Relaxed structures from a DFT study of these cases:
- an As dangling bond (backed by one Al, one Ga and one In) with added F near the interface of Al2O3 on As-terminated In0.5Ga0.5As(001)
- an As dangling bond (backed by one Al, one Ga and one In) near the interface of Al2O3 on As-terminated In0.5Ga0.5As(001)

They can include metastable forms and reference structures, such as a clean host or a free molecule. Learned potentials proposed many of the starting structures, and made any amorphous part.

A periodic cell (Al58As56FGa24H3In24O81, charge -2), relaxed in HSE06:
247
Lattice="11.849 0 0 0 11.7451 0 -0.5169 -0.4714 31.2563" pbc="T T T"
As 7.971 2.076 0.13
As 0.89 0.696 0.21
As 4.179 4.744 0.211
As 8.13 7.78 0.244
As 10.666 4.853 0.402
H 5.274 5.783 0.395
As 0.674 6.518 0.495
As 3.434 9.333 0.637
As 9.627 9.715 0.605
In 11.818 2.755 1.531
In 5.788 8.754 1.526
In 5.769 2.937 1.609
Ga 2.654 11.479 1.582
Ga 8.544 0.029 1.682
Ga 9.02 5.95 1.848
Ga 2.645 5.736 1.883
In 11.713 8.63 1.865
As 4.149 1.315 2.964
As 10.104 1.392 3.075
As 7.406 4.41 3.075
As 4.218 7.206 3.16
As 7.282 10.191 3.16
As 1.441 4.116 3.261
As 1.413 10.144 3.292
As 10.164 7.301 3.49
In 5.693 -0.069 4.605
Ga 2.887 2.729 4.639
Ga 8.723 2.837 4.552
In 11.611 11.634 4.648
In 5.75 5.724 4.66
In 11.753 5.651 4.745
Ga 2.842 8.651 4.658
Ga 8.678 8.764 4.744
As 1.464 1.296 6.094
As 7.361 1.364 6.05
As 4.218 4.201 6.129
As 10.073 4.225 6.128
As 1.494 7.182 6.138
As 7.323 7.225 6.134
As 4.182 10.155 6.112
As 10.083 10.182 6.178
Ga 8.719 -0.083 7.584
In -0.12 2.779 7.579
In 5.815 2.777 7.626
Ga 2.846 5.7 7.581
Ga 8.723 5.746 7.58
In 5.767 8.703 7.629
In 11.719 8.659 7.595
Ga 2.816 11.589 7.601
As 10.127 1.324 9.044
As 1.469 4.259 9.041
As 4.197 7.165 9.046
As 10.109 7.189 9.048
As 4.214 1.293 9.069
As 7.38 4.286 9.075
As 1.471 10.119 9.07
As 7.388 10.18 9.057
In -0.12 -0.139 10.535
Ga 2.854 2.796 10.511
Ga 8.778 2.805 10.509
In -0.158 5.695 10.527
Ga 2.841 8.615 10.531
Ga 8.76 8.698 10.523
In 5.827 -0.133 10.597
In 5.766 5.732 10.579
As 1.469 1.371 11.961
As 7.434 1.391 12.015
As 4.21 4.21 12.039
As 10.14 4.2 12.011
As 1.438 7.152 11.972
As 7.378 7.233 11.978
As 4.266 10.044 11.971
As 10.155 10.138 11.997
Ga 2.904 -0.14 13.304
Ga 8.716 5.7 13.39
Ga 8.85 -0.055 13.467
Ga 2.751 5.646 13.463
In -0.116 8.633 13.483
In -0.103 2.77 13.563
In 5.868 2.821 13.595
In 5.85 8.653 13.598
As 4.271 1.187 14.833
As 10.054 7.125 14.844
As 1.531 10.213 14.755
As 4.126 7.087 14.88
As 7.529 10.24 14.904
As 7.449 4.378 15.042
As 10.231 1.288 15.095
As 1.447 4.219 15.092
Ga 2.985 8.848 16.214
Ga 2.844 2.493 16.4
Ga 8.88 8.74 16.358
In 5.907 -0.147 16.481
Ga 8.811 2.826 16.523
In 5.633 5.7 16.54
In -0.229 5.787 16.459
In 0.002 11.449 16.544
As 0.903 7.963 17.43
As 6.66 7.945 17.534
As 2.193 0.515 17.732
As 7.053 1.832 17.721
As 4.496 3.615 17.763
As 4.769 9.605 17.802
As 10.781 9.413 17.895
As 10.018 4.568 18.209
F 8.498 10.497 18.689
H 1.253 7.646 18.868
Al 2.941 4.01 19.432
O -0.004 2.064 19.809
O 1.371 4.751 19.811
O 6.832 5.845 19.849
Al -0.182 3.848 19.875
Al 8.602 5.667 19.941
Al 1.545 1.107 19.968
Al 6.85 7.791 19.973
Al 7.421 1.729 20.064
O 6.763 9.506 20.342
O 4.471 0.346 20.405
O 9.087 2.315 20.431
Al 8.278 10.523 20.372
Al 10.493 1.211 20.547
O 2.715 2.496 20.532
O 8.702 7.418 20.467
O 3.771 5.143 20.63
Al 5.598 10.816 20.652
O 9.873 11.37 20.731
O 7.14 0.125 20.799
Al 4.438 1.976 20.787
O 6.071 2.725 20.789
Al 5.435 5.674 20.9
O 0.911 -0.024 21.145
Al 2.099 5.856 21.112
O 5.383 7.424 21.148
O 2.571 7.551 21.433
O 8.776 4.808 21.514
O 11.202 3.839 21.626
O 0.349 6.401 21.655
Al 9.646 8.23 21.806
O 11.383 8.872 21.842
Al 4.109 8.306 22.024
O 8.803 9.737 22.019
O 4.647 10.033 22.032
Al 9.382 3.167 22.067
Al 0.501 10.439 22.209
O 10.372 1.354 22.357
O 6.249 5.058 22.404
Al 0.985 7.914 22.363
O 4.33 2.681 22.525
Al 6.176 3.24 22.525
O 1.951 4.795 22.585
Al 9.665 11.25 22.576
O 7.816 2.496 22.728
Al 0.138 5.018 22.691
Al 7.946 5.669 22.793
Al 2.695 3.267 22.904
O 1.794 9.509 22.951
O 9.041 7.06 23.059
O 1.249 2.428 23.431
Al 11.375 2.174 23.502
O 11.208 10.959 23.518
Al 4.758 11.004 23.56
O 5.875 0.787 23.728
O 3.981 7.757 23.743
O 10.117 3.337 23.805
O 8.496 -0.142 23.9
Al 7.525 1.326 23.996
O 3.529 0.556 24.147
O 1.159 7.459 24.089
O 6.095 10.006 24.324
O 6.022 3.248 24.357
O 8.236 4.869 24.355
O -0.361 5.307 24.377
Al 4.629 1.978 24.468
Al 2.471 8.7 24.507
O 6.843 6.793 24.594
O 3.175 3.28 24.706
Al 8.584 7.358 24.787
O 3.712 10.009 24.81
Al 5.139 7.165 24.913
Al 7.767 10.241 24.852
Al 6.545 4.857 25.04
O 8.907 9.004 24.981
O -0.165 1.481 25.106
Al 9.891 4.642 25.076
Al -0.294 -0.279 25.18
Al 1.497 2.346 25.306
O 4.861 5.471 25.342
Al 0.763 6.288 25.329
Al 2.955 -0.303 25.646
O 7.941 1.684 25.718
O 1.209 10.738 25.752
Al 3.418 4.599 25.893
O 2.356 5.94 25.996
O 9.599 6.489 25.962
Al 5.312 9.891 25.954
O 4.929 1.975 26.283
O 1.01 3.63 26.337
O 2.171 8.486 26.287
O 10.239 0 26.374
O 2.419 1.243 26.352
O 5.184 8.155 26.38
Al 9.591 1.721 26.491
O 9.823 3.535 26.484
O 7.058 10.289 26.518
Al 6.578 2.442 26.6
O 6.777 4.212 26.683
O 4.346 11.081 26.873
O 0.231 6.786 26.951
Al 10.435 7.521 27.246
O 11.074 9.213 27.221
Al 1.045 9.564 27.261
O 3.452 3.832 27.521
Al 2.083 7.042 27.487
Al 3.507 2.005 27.556
Al 10.596 10.821 27.863
Al 1.082 3.619 28.057
Al 5.129 7.644 28.093
Al 7.715 9.963 28.118
O 8.477 8.371 28.169
O 9.398 1.887 28.294
O 6.914 2.033 28.278
Al 9.65 3.691 28.293
Al 6.711 4.878 28.301
O 3.761 6.545 28.286
O 0.438 11.117 28.287
O 6.531 6.617 28.458
O 1.727 8.498 28.63
O 9.043 11.056 28.644
Al 4.744 11.184 28.625
O 1.842 2.099 28.678
O 11.312 4.068 28.728
O 8.407 4.902 28.77
O 1.633 5.267 28.759
O 4.478 1.305 28.902
O 10.296 6.722 28.859
O 4.661 9.175 28.853
O 6.565 11.119 28.93
Al 7.987 0.771 29.048
Al 3.563 4.898 29
Al 8.413 6.835 29.094
O 5.422 4.088 29.194
O 2.952 11.057 29.2
Al 1.509 0.426 29.32
Al -0.128 5.709 29.348
Al 5.728 2.344 29.581
Al 2.995 9.305 29.583
H 9.529 9.441 30.429
